Relaxed structures: I4/mcm Nb5Si3(101) on Fm-3m Al(111)

1 cell of Nb5Si3(101) on 8 of Al(111), with [1-1-1] along [2-31]; the film is strained by +0.2% and −2.9% in the plane and +1.1% along its normal. The learned potential PET-MAD placed the film on the substrate, for up to three pairs of terminations. DFT then relaxed up to 6 Å on each side of the interface, with the rest of the substrate held and the rest of the film rigid, and the same atoms of each slab alone.

The strained slab of I4/mcm Nb5Si3(101) alone (30 Nb and 18 Si atoms), relaxed in r2SCAN+rVV10:
48
Lattice="-1.4063 7.3076 0 -7.0317 -2.4359 0 0 0 25.6" pbc="T T F"
Nb -6.927 4.03 6.549
Si -6.775 -1.072 6.966
Si -3.572 1.205 6.961
Nb -4.202 3.701 6.956
Nb -1.567 -0.497 7.09
Nb -6.099 1.459 7.419
Si -1.553 4.693 7.49
Nb -4.311 -1.128 7.933
Nb -1.668 2.265 8.491
Si -5.814 3.751 9.034
Nb -8.261 4.595 9.218
Nb -3.422 4.698 9.276
Si -6.25 -0.182 9.391
Nb -4.332 1.665 9.592
Si -2.374 -0.033 9.746
Nb -7.469 1.996 10.184
Nb -4.445 -1.327 10.869
Si -2.527 3.142 11.24
Nb -0.592 1.446 11.492
Nb -2.892 5.699 11.642
Si -5.706 0.816 11.672
Nb -5.073 3.403 11.807
Si -7.511 4.244 12.053
Nb -3.215 0.853 12.453
Nb -7.615 1.803 13.148
Si -4.726 5.722 13.549
Nb -5.758 -0.744 13.794
Si -5.131 1.822 13.941
Nb -2.315 6.692 13.941
Nb -3.213 3.641 14.076
Si -1.275 1.946 14.34
Nb -6.375 3.982 14.702
Nb -3.349 0.652 15.408
Si -1.417 5.094 15.796
Nb -6.498 0.966 15.997
Si -4.575 2.821 16.177
Nb -0.346 0.388 16.28
Nb -3.976 5.357 16.333
Si -5.001 -1.081 16.598
Nb -2.115 2.815 17.062
Nb -6.507 3.783 17.643
Si -2.202 0.381 18.119
Nb -4.684 1.154 18.17
Nb -2.188 5.548 18.422
Nb -6.644 -1.059 18.619
Si -7.224 1.445 18.606
Si -4.043 3.718 18.596
Nb -5.294 5.926 19.024

The interface (48 Al, 30 Nb and 18 Si atoms), relaxed in r2SCAN+rVV10:
96
Lattice="-1.4063 7.3076 0 -7.0317 -2.4359 0 0 0 40.32" pbc="T T F"
Al -5.627 -1.633 7.208
Al -7.034 0.803 7.208
Al -4.221 0.803 7.208
Al -1.408 0.803 7.208
Al -5.627 3.239 7.208
Al -2.814 3.239 7.208
Al -4.221 5.675 7.208
Al -1.408 5.675 7.208
Al -7.03 -0.816 9.527
Al -4.217 -0.816 9.527
Al -5.624 1.62 9.527
Al -2.811 1.62 9.527
Al -7.03 4.056 9.527
Al -4.217 4.056 9.527
Al -1.405 4.056 9.527
Al -2.811 6.492 9.527
Al -5.625 0 11.823
Al -2.813 0 11.823
Al 0 0 11.823
Al -7.032 2.436 11.823
Al -4.219 2.436 11.823
Al -1.406 2.436 11.823
Al -5.625 4.872 11.823
Al -2.813 4.872 11.823
Al -5.625 -1.624 14.12
Al -7.032 0.812 14.12
Al -4.219 0.812 14.12
Al -1.406 0.812 14.12
Al -5.625 3.248 14.12
Al -2.813 3.248 14.12
Al -4.219 5.684 14.12
Al -1.406 5.684 14.12
Al -1.275 3.938 16.245
Al -4.335 4.046 16.301
Al -2.839 6.657 16.279
Al -6.978 -0.838 16.483
Al -4.219 -0.78 16.501
Al -5.622 1.601 16.527
Al -2.849 1.663 16.495
Al -7.092 3.997 16.555
Al -2.632 4.921 18.042
Al -5.597 4.948 18.696
Al -1.698 2.531 18.812
Al -4.383 2.551 18.797
Al -8.335 4.632 18.901
Al -5.582 0.092 19.057
Al -2.728 0.001 19.244
Al -7.189 2.221 19.579
Nb -3.36 4.778 20.397
Nb -0.379 1.466 20.911
Nb -4.457 -1.268 21.271
Nb -3.378 1.832 21.379
Si -5.393 3.52 21.417
Si -1.512 3.619 21.623
Nb -7.975 3.752 21.781
Si -1.998 -0.308 22.036
Nb -6.084 1.21 22.372
Nb -3.474 4.564 23.15
Si -6.203 -1.249 23.41
Nb -1.642 2.011 23.717
Nb -3.841 -0.296 23.789
Si -0.988 4.579 23.869
Nb -6.122 3.993 24.049
Si -4.192 2.263 24.241
Nb -2.218 6.76 24.667
Nb -6.253 0.964 25.329
Si -4.306 5.455 25.74
Nb -2.358 3.748 25.989
Nb -3.265 0.703 26.137
Si -7.48 3.138 26.137
Nb -5.448 -1.604 26.284
Si -0.854 1.673 26.53
Nb -4.996 3.154 26.93
Nb -2.365 6.54 27.625
Si -5.101 0.715 28.026
Nb -7.537 1.555 28.255
Nb -2.69 1.696 28.423
Si -6.901 4.132 28.388
Nb -4.995 5.952 28.561
Si -3.055 4.258 28.799
Nb -6.75 -1.031 29.186
Nb -5.123 2.966 29.896
Si -1.79 0.081 30.275
Nb -1.222 5.731 30.461
Nb -2.121 2.695 30.713
Si -6.342 5.139 30.674
Nb -4.329 0.389 30.817
Si -6.778 1.202 31
Nb -3.843 5.096 31.545
Nb -6.934 -1.2 32.123
Si -3.974 2.63 32.563
Nb -6.437 3.417 32.611
Nb -2.481 0.502 32.893
Si -4.439 -1.292 32.963
Nb -1.495 3.636 32.995
Si -1.91 6.16 33.093

The strained slab of I4/mcm Nb5Si3(101) alone (30 Nb and 18 Si atoms), relaxed in r2SCAN+rVV10:
48
Lattice="-1.4063 7.3076 0 -7.0317 -2.4359 0 0 0 25.92" pbc="T T F"
Nb -3.419 4.974 6.61
Nb -0.285 1.472 7.173
Si -5.396 3.542 7.419
Nb -4.532 -1.25 7.619
Si -1.499 3.683 7.558
Nb -3.404 1.876 7.714
Nb -7.926 3.793 8.039
Si -1.975 -0.249 8.175
Nb -6.1 1.254 8.58
Nb -3.466 4.615 9.248
Si -6.202 -1.203 9.66
Nb -1.625 2.1 9.863
Nb -3.824 -0.256 9.985
Si -1.003 4.627 10.058
Nb -6.13 4.018 10.243
Si -4.184 2.31 10.418
Nb -2.23 6.814 10.853
Nb -6.251 1.016 11.532
Si -4.309 5.503 11.927
Nb -2.366 3.798 12.175
Nb -3.273 0.753 12.323
Si -7.488 3.188 12.323
Nb -5.456 -1.554 12.47
Si -0.862 1.723 12.716
Nb -5.004 3.204 13.116
Nb -2.373 6.59 13.811
Si -5.109 0.765 14.212
Nb -7.545 1.605 14.441
Nb -2.698 1.746 14.609
Si -6.909 4.182 14.574
Nb -5.003 6.002 14.747
Si -3.064 4.308 14.986
Nb -6.758 -0.981 15.372
Nb -5.131 3.016 16.082
Si -1.798 0.131 16.461
Nb -1.23 5.781 16.647
Nb -2.13 2.745 16.899
Si -6.35 5.189 16.86
Nb -4.337 0.439 17.003
Si -6.787 1.252 17.186
Nb -3.851 5.146 17.731
Nb -6.942 -1.15 18.309
Si -3.982 2.68 18.749
Nb -6.445 3.466 18.797
Si -4.447 -1.242 19.149
Nb -2.489 0.552 19.079
Nb -1.503 3.686 19.181
Si -1.918 6.21 19.279

The interface (48 Al, 30 Nb and 18 Si atoms), relaxed in r2SCAN+rVV10:
96
Lattice="-1.4063 7.3076 0 -7.0317 -2.4359 0 0 0 40.32" pbc="T T F"
Al -5.627 -1.633 7.089
Al -7.034 0.803 7.089
Al -4.221 0.803 7.089
Al -1.408 0.803 7.089
Al -5.627 3.239 7.089
Al -2.814 3.239 7.089
Al -4.221 5.675 7.089
Al -1.408 5.675 7.089
Al -7.03 -0.816 9.407
Al -4.217 -0.816 9.407
Al -5.624 1.62 9.407
Al -2.811 1.62 9.407
Al -7.03 4.056 9.407
Al -4.217 4.056 9.407
Al -1.405 4.056 9.407
Al -2.811 6.492 9.407
Al -5.625 0 11.704
Al -2.813 0 11.704
Al 0 0 11.704
Al -7.032 2.436 11.704
Al -4.219 2.436 11.704
Al -1.406 2.436 11.704
Al -5.625 4.872 11.704
Al -2.813 4.872 11.704
Al -5.625 -1.624 14
Al -7.032 0.812 14
Al -4.219 0.812 14
Al -1.406 0.812 14
Al -5.625 3.248 14
Al -2.813 3.248 14
Al -4.219 5.684 14
Al -1.406 5.684 14
Al -2.805 1.614 16.189
Al -7.043 4.051 16.245
Al -6.989 -0.835 16.291
Al -4.224 -0.794 16.271
Al -5.619 1.592 16.28
Al -4.196 4.087 16.284
Al -1.415 4.073 16.3
Al -2.791 6.487 16.324
Al -4.219 2.434 18.394
Al -1.379 2.447 18.421
Al -2.753 0.019 18.477
Al -7.035 2.363 18.538
Al -5.713 4.756 18.467
Al -0.027 0.031 18.637
Al -5.578 -0.012 18.79
Al -2.842 4.923 19.356
Nb -2.844 1.876 20.621
Nb -3.836 -1.183 20.652
Si -4.734 3.607 20.736
Si -0.94 3.623 20.734
Nb -7.366 3.773 20.887
Si -1.283 -0.116 21.226
Nb -5.526 1.262 21.566
Nb -2.877 4.729 22.245
Si -5.622 -1.123 22.651
Nb -1.036 2.152 22.913
Nb -3.224 -0.181 22.979
Si -7.433 2.271 23.026
Nb -5.535 4.121 23.23
Si -3.591 2.419 23.392
Nb -1.626 6.888 23.819
Nb -5.637 1.107 24.495
Si -3.698 5.577 24.908
Nb -1.756 3.873 25.156
Nb -2.659 0.846 25.282
Si -6.882 3.255 25.32
Nb -4.842 -1.47 25.46
Si -7.274 -0.633 25.704
Nb -4.384 3.283 26.103
Nb -1.753 6.67 26.799
Si -4.489 0.845 27.2
Nb -6.928 1.687 27.445
Nb -2.078 1.815 27.592
Si -6.301 4.253 27.591
Nb -4.393 6.077 27.739
Si -2.445 4.386 27.985
Nb -6.13 -0.887 28.354
Nb -4.516 3.074 29.053
Si -1.159 0.247 29.46
Nb -7.658 3.419 29.677
Si -5.751 5.251 29.831
Nb -1.504 2.826 29.894
Nb -3.722 0.474 30.005
Si -6.163 1.355 30.26
Nb -3.282 5.261 30.659
Nb -6.269 -1.108 31.307
Si -3.339 2.789 31.707
Nb -5.814 3.645 31.849
Nb -1.908 0.667 32.129
Si -3.86 -1.097 32.345
Nb -0.843 3.832 32.273
Si -1.324 6.347 32.501
Nb -5.064 1.121 32.699
Nb -3.337 4.903 33.273

The strained slab of I4/mcm Nb5Si3(101) alone (30 Nb and 18 Si atoms), relaxed in r2SCAN+rVV10:
48
Lattice="-1.4063 7.3076 0 -7.0317 -2.4359 0 0 0 25.92" pbc="T T F"
Si -4.825 3.656 6.607
Nb -3.848 -1.121 6.694
Si -0.894 3.785 6.736
Nb -2.833 2.006 6.758
Nb -7.336 3.938 7.089
Si -1.372 -0.111 7.189
Nb -5.457 1.288 7.627
Nb -2.897 4.729 8.14
Si -5.577 -1.132 8.723
Nb -1.018 2.129 8.872
Nb -3.209 -0.186 8.999
Si -7.448 2.259 9.016
Nb -5.516 4.082 9.235
Si -3.545 2.415 9.41
Nb -1.627 6.874 9.827
Nb -5.628 1.117 10.518
Si -3.69 5.573 10.931
Nb -1.751 3.87 11.133
Nb -2.647 0.84 11.298
Si -6.881 3.259 11.328
Nb -4.829 -1.468 11.475
Si -7.267 -0.628 11.714
Nb -4.377 3.288 12.114
Nb -1.746 6.675 12.809
Si -4.482 0.85 13.21
Nb -6.921 1.692 13.455
Nb -2.071 1.82 13.602
Si -6.294 4.258 13.601
Nb -4.386 6.082 13.749
Si -2.438 4.391 13.996
Nb -6.123 -0.882 14.365
Nb -4.508 3.079 15.063
Si -1.152 0.252 15.47
Nb -7.651 3.424 15.688
Si -5.744 5.256 15.841
Nb -1.497 2.831 15.904
Nb -3.715 0.479 16.016
Si -6.155 1.36 16.27
Nb -3.275 5.266 16.67
Nb -6.262 -1.103 17.318
Si -3.332 2.794 17.718
Nb -5.807 3.651 17.859
Nb -1.901 0.672 18.14
Nb -0.836 3.837 18.284
Si -3.853 -1.092 18.355
Si -1.317 6.352 18.511
Nb -5.057 1.126 18.709
Nb -3.33 4.908 19.283
